Relaxed structures: amorphous Co60Fe29P11

A learned potential made each cell by melting and quenching, and DFT then relaxed it at 0 K.

A cell of the glass, with its volume free (Co59Fe29P11), relaxed in r2SCAN:
99
Lattice="10.4012 0 0 0 10.4012 0 0 0 10.4012" pbc="T T T"
Fe 5.218 5.7 0.101
Co 3.349 7.041 0.247
Co 5.73 7.987 0.35
Co 8.969 5.087 0.486
Co 7.976 9.102 0.561
Co 9.85 1.449 0.663
Co 9.686 7.554 0.697
Fe 1.971 0.445 0.927
Co 1.07 6.085 0.938
Co 6.963 0.983 1.021
Fe 5.262 2.731 0.972
Co 1.551 8.476 1.048
Co 2.905 2.608 1.268
Co 4.451 0.418 1.519
Fe 0.385 3.602 1.492
Co 6.852 4.504 1.481
Co 7.456 6.922 1.5
Fe 3.23 4.947 1.625
P 4.004 8.64 1.765
Fe 8.525 2.593 2.246
Co 10.161 9.79 2.168
Co 6.169 9.151 2.415
Co 5.02 6.53 2.511
P 8.06 10.375 2.59
Co 0.786 1.531 2.697
Co 9.267 5.632 2.745
Co 2.702 7.127 2.718
Fe 4.845 3.958 3.041
P 1.194 5.395 2.998
Co 0.388 7.63 2.972
Co 2.24 9.653 3.048
Fe 6.123 1.543 3.175
P 6.969 5.816 3.305
Co 8.451 8.266 3.349
Fe 3.321 1.374 3.378
Co 2.219 3.493 3.386
Fe 10.164 3.669 3.982
Co 7.654 3.901 3.961
Co 4.472 9.681 3.996
Co 9.238 1.027 4.129
Fe 3.182 5.552 4.506
Fe 6.217 7.647 4.553
Co 0.522 9.818 4.586
Fe 6.968 10.073 4.674
P 5.87 3.107 4.934
Co 0.436 5.9 4.948
Co 1.319 1.717 4.973
Co 8.311 6.136 5.018
P 9.967 7.833 5.048
Fe 2.54 8.032 5.025
Co 5.622 5.288 5.139
Co 3.733 3.017 5.154
Fe 4.91 0.969 5.593
Co 7.394 1.831 5.587
P 9.416 2.55 5.759
Co 1.637 3.894 5.767
Fe 2.632 10.383 5.897
Fe 8.138 8.695 6.163
Fe 5.271 8.966 6.284
Co 7.512 4.286 6.387
Co 4.253 6.825 6.351
Fe 9.56 0.312 6.645
Co 0.614 8.766 6.809
Fe 9.976 4.455 6.892
Co 3.65 4.556 6.862
Fe 1.623 6.335 6.881
Co 6.825 6.795 6.912
Fe 9.318 6.693 7.116
Fe 5.513 2.92 7.234
Fe 6.769 0.412 7.271
Co 0.686 2.227 7.256
Co 3.077 2.123 7.361
Co 2.942 8.525 7.467
Co 4.408 0.081 7.868
Co 8.408 2.327 7.852
Co 1.719 4.272 8.128
Co 5.546 5.33 8.058
Co 7.108 8.784 8.362
Fe 1.777 10.386 8.427
Co 8.147 4.771 8.515
P 3.367 6.196 8.518
Co 4.993 7.778 8.546
Fe 9.407 8.492 8.651
P 10.15 1.172 8.892
Co 10.261 5.923 9.097
Co 6.023 1.826 9.196
Fe 1.402 7.718 9.186
Co 10.073 3.501 9.344
Fe 8.096 0.419 9.363
Co 3.871 3.668 9.356
P 6.305 3.956 9.535
Fe 7.591 6.787 9.505
Co 1.674 2.212 9.57
Co 3.783 1.266 9.761
Co 5.764 10.059 9.81
Co 3.451 9.323 9.913
Co 0.102 9.736 10.159
Co 8.031 2.872 10.293
P 1.825 4.33 10.278

A cell of the glass, with its volume free (Co61Fe29P11), relaxed in r2SCAN:
101
Lattice="10.4552 0 0 0 10.4552 0 0 0 10.4552" pbc="T T T"
Co 2.03 2.923 0.491
Co 3.755 5.076 0.52
Co 7.321 6.856 0.528
Co 1.745 8.969 0.476
Co 5.989 0.534 0.558
Fe 6.156 4.8 0.658
Fe 4.103 9.346 0.697
Co 4.787 2.861 0.813
Fe 9.805 5.832 0.825
Fe 0.421 0.639 1.129
Co 9.859 2.969 1.099
Co 4.852 7.097 1.158
Fe 3.261 1.154 1.413
Fe 8.705 9.745 1.413
Co 7.323 2.59 1.531
Fe 2.022 6.235 1.582
Co 6.472 8.862 1.588
P 0.962 4.265 1.926
Co 8.179 4.738 2.107
Fe 0.483 8.171 2.197
Co 8.683 7.434 2.341
P 9.141 1.498 2.519
Fe 3.286 3.621 2.499
P 5.436 1.911 2.638
Fe 3.096 8.123 2.688
Co 6.528 6.433 2.785
Co 2.034 10.205 2.81
Co 4.813 10.278 2.811
Fe 1.107 1.989 2.972
Co 4.068 5.879 3.001
Co 5.783 4.098 3.163
Co 10.377 6.031 3.218
Fe 7.295 0.575 3.4
Co 9.986 9.914 3.497
P 7.514 8.808 3.581
Fe 9.904 3.698 3.688
Co 5.204 8.059 3.731
Co 3.289 1.696 3.984
Co 7.655 2.89 3.991
Co 1.907 5.009 3.961
Fe 8.144 5.399 4.338
Co 1.394 8.527 4.411
Co 9.587 1.431 4.737
Co 3.588 9.688 4.658
Fe 9.588 7.666 4.836
Fe 5.393 1.882 4.917
Fe 3.953 4.06 4.973
Fe 5.598 5.947 4.958
Co 3.18 6.876 4.996
Co 1.573 0.634 5.063
Co 5.949 9.892 5.097
Co 1.279 3.042 5.228
Co 7.169 7.646 5.389
Co 8.349 9.78 5.498
Co 10.443 5.292 5.565
Co 6.65 4.006 5.811
Co 9.026 3.443 6.031
Fe 7.353 1.332 6.151
Fe 0.103 9.725 6.228
Co 2.152 5.186 6.45
Co 0.951 7.312 6.375
Fe 4.728 8.126 6.362
Co 2.481 9.176 6.53
Co 8.349 5.931 6.614
Co 4.472 0.441 6.703
Co 3.26 2.627 6.665
P 10.159 1.597 6.845
Co 4.473 5.283 7.019
Fe 5.562 2.649 7.318
P 6.308 6.649 7.261
Fe 6.795 9.095 7.332
Co 1.813 0.861 7.498
Co 0.689 3.561 7.457
Co 9.205 8.236 7.476
P 2.951 7.158 7.574
Co 8.787 0.149 7.896
Fe 8.187 2.473 8.136
P 9.161 4.579 8.149
Co -0.001 6.277 8.225
Co 6.771 4.6 8.287
Co 1.089 8.668 8.532
Fe 6.298 0.58 8.578
Fe 3.617 9.514 8.583
P 2.219 2.746 8.803
Co 7.88 6.854 8.83
Fe 2.427 5.16 8.879
Fe 4.419 3.828 9.075
Co 4.096 1.42 9.173
Co 0.035 1.876 9.282
Co 5.243 6.11 9.325
Co 5.614 8.419 9.515
P 10.137 10.063 9.634
Co 6.449 2.627 9.698
Fe 7.754 9.28 9.697
Co 2 0.486 9.817
Co 0.345 4.311 9.777
Co 3.208 7.318 9.826
P 1.061 6.873 10.047
Co 8.301 4.094 10.173
Co 8.409 1.226 10.291
Co 9.655 8.003 10.272

A cell of the glass, with its volume free (Co59Fe29P11), relaxed in r2SCAN:
99
Lattice="10.3796 0 0 0 10.3796 0 0 0 10.3796" pbc="T T T"
Co 9.942 6.273 0.068
P 1.5 0.938 0.172
Co 1.772 9.11 0.285
Fe 5.749 9.679 0.261
Fe 9.519 0.226 0.406
Fe 5.589 3.754 0.369
P 9.835 4.116 0.352
Fe 8.083 2.703 0.514
Fe 5.861 6.63 0.5
Fe 3.868 8.142 0.521
Fe 3.613 5.44 0.575
Fe 2.828 2.951 0.741
Fe 7.761 5.171 0.715
Co 8.03 7.602 0.786
Co 3.638 0.346 1.191
Co 0.202 2.298 1.285
Co 6.188 1.399 1.395
Co 1.292 4.667 1.502
Co 10.304 8.496 1.565
Co 7.676 9.734 1.716
Co 1.832 6.913 1.941
Fe 1.35 0.336 2.326
Co 5.443 5.091 2.303
Co 9.828 6.228 2.33
Co 4.474 2.548 2.362
Co 6.975 3.423 2.531
Co 4.18 7.028 2.516
Co 8.22 1.473 2.655
Co 9.417 3.946 2.695
Co 6.287 7.731 2.677
Fe 5.31 10.015 2.787
Fe 2.816 8.967 2.863
Co 3.239 4.767 2.957
Co 2.072 2.698 3.16
Co 7.564 5.65 3.157
Fe 8.564 7.934 3.162
Co 9.581 10.056 3.225
P 10.245 1.879 3.395
Co 3.482 0.78 3.732
Co 0.665 8.126 3.835
Fe 0.991 5.232 3.885
Co 6.181 1.637 3.968
Co 7.156 9.633 4.22
Co 2.725 6.802 4.259
P 6.312 4.012 4.645
Co 5.081 5.816 4.629
Fe 9.298 6.023 4.724
Co 1.073 0.471 4.764
Co 4.326 3.107 4.787
Fe 8.539 3.571 4.811
Fe 4.929 8.285 4.76
Co 0.531 3.098 5.035
Co 7.168 7.257 5
Co 8.912 1.204 5.143
Co 2.712 8.991 5.332
Fe 9.27 8.969 5.322
P 2.569 2.048 5.45
Co 2.654 4.714 5.426
Fe 4.823 0.386 5.66
P 7.098 0.367 6.038
Fe 0.928 7.001 5.982
Co 6.578 2.466 6.32
Co 3.532 6.87 6.37
P 0.857 9.531 6.527
Fe 7.446 4.891 6.679
P 8.738 6.872 6.719
Fe 0.018 4.592 6.781
Fe 0.328 1.559 6.886
Fe 4.703 4.553 6.896
Fe 5.866 6.837 6.933
Co 2.649 0.457 6.987
Co 7.275 8.765 6.95
P 8.71 2.916 7.187
Co 2.03 3.276 7.244
Co 4.445 8.909 7.161
Co 4.352 2.115 7.399
Co 2.263 5.56 7.689
Co 9.635 8.634 7.665
Co 8.46 0.756 7.778
Co 2.103 8.278 7.936
Fe 5.87 0.287 8.055
Co 0.126 6.435 8.224
Co 6.581 2.978 8.658
Co 0.714 10.352 8.693
Co 8.739 4.519 8.822
Co 4.027 6.656 8.815
Co 7.901 6.862 8.797
Co 2.48 1.853 8.929
Co 6.074 5.305 8.88
Co 3.833 3.936 9.029
Co 5.836 8.127 8.971
Fe 10.247 2.401 9.051
Fe 3.608 9.938 9.132
Co 7.95 9.287 9.395
Co 1.314 4.351 9.458
P 10.141 8.402 9.718
P 7.254 0.956 9.815
Co 4.744 1.692 9.838
Fe 1.846 6.788 9.916

A cell of the glass, with its volume free (Co61Fe29P11), relaxed in r2SCAN:
101
Lattice="10.4579 0 0 0 10.4579 0 0 0 10.4579" pbc="T T T"
Co 9.611 2.163 0.125
Co 8.405 6.295 0.18
Co 3.992 7.079 0.244
Co 7.035 1.634 0.26
Co 3.855 4.628 0.479
P 4.988 9.041 0.485
Fe 1.33 3.742 0.636
Co 0.358 6.254 0.98
Co 8.898 0.087 1.082
Co 3.318 2.319 1.112
Co 6.854 7.614 1.285
Co 9.662 8.295 1.253
Co 5.714 3.456 1.366
Fe 1.176 0.557 1.515
Fe 9.502 4.235 1.459
Co 1.654 8.626 1.472
Fe 2.475 5.943 1.723
Co 3.647 10.197 1.847
Fe 7.294 5.048 1.979
Co 6.472 10.118 2.046
Fe 7.763 2.469 2.255
Co 5.06 5.893 2.409
Co 5.256 1.565 2.53
Co 10.046 2.086 2.703
P 1.664 2.783 2.729
Co 9.089 6.414 2.672
Co 3.876 3.748 2.888
Co 3.497 7.855 2.891
Co 0.715 4.694 3.197
Co 0.874 7.212 3.166
P 5.768 8.164 3.158
Fe 8.106 8.647 3.207
Co 10.361 9.714 3.224
P 8.558 0.511 3.253
Co 3.055 1.338 3.384
Co 8.882 4.191 3.776
Fe 2.213 9.629 3.776
Co 2.947 5.7 3.945
Fe 6.538 3.74 4.002
Co 4.655 10.005 4.076
Fe 7.167 6.348 4.154
Co 6.707 0.901 4.367
Co 0.872 1.382 4.636
Fe 4.746 2.166 4.779
Co 4.727 7.163 4.817
P 9.929 8.131 4.84
P 4.575 4.576 4.885
Co 8.692 2.151 4.976
Co 9.81 5.963 5.001
Fe 2.494 3.307 5.09
Co 2.071 7.574 5.098
Co 6.431 8.816 5.278
Co 8.657 9.875 5.285
P 1.37 5.403 5.449
Co 0.891 9.561 5.75
Fe 2.976 0.792 5.763
Fe 0.056 3.429 5.966
Fe 8.154 4.522 6.044
Co 8.093 7.32 6.15
Fe 3.662 8.895 6.199
Co 6.556 2.657 6.258
Co 6.023 5.409 6.252
Fe 5.387 0.328 6.435
Co 3.534 6.032 6.451
P 7.851 0.862 6.704
Co 10.118 0.899 6.699
Fe 4.308 3.241 7.056
Co 5.619 7.529 7.088
Co 1.754 2.079 7.233
Co 1.428 7.346 7.302
Fe 2.069 4.522 7.435
Fe 10.118 5.484 7.404
Fe 9.677 8.734 7.421
Co 7.247 9.302 7.596
Co 8.697 2.782 7.747
Fe 1.868 9.789 7.909
Co 3.774 1.073 8.14
Co 6.589 4.172 8.13
Fe 7.764 6.288 8.25
Fe 6.368 1.473 8.426
Co 3.502 7.712 8.373
Co 4.926 9.57 8.498
Fe 4.491 5.496 8.59
P 0.207 1.19 8.731
Co 0.445 3.376 8.819
Fe 8.601 0.427 8.993
Co 2.947 3.328 9.197
Co 10.236 7.17 9.157
Fe 6.107 7.593 9.382
Co 1.969 5.674 9.493
Co 5.175 3.118 9.584
P 10.017 5.04 9.735
Co 8.505 8.531 9.699
Co 2.016 1.32 9.835
P 1.721 7.858 9.797
Co 0.307 9.704 9.905
Fe 7.795 3.792 10.101
Co 2.959 9.639 10.075
Co 6.787 9.888 10.091
Fe 4.753 0.9 10.423
Co 6.032 5.477 10.446
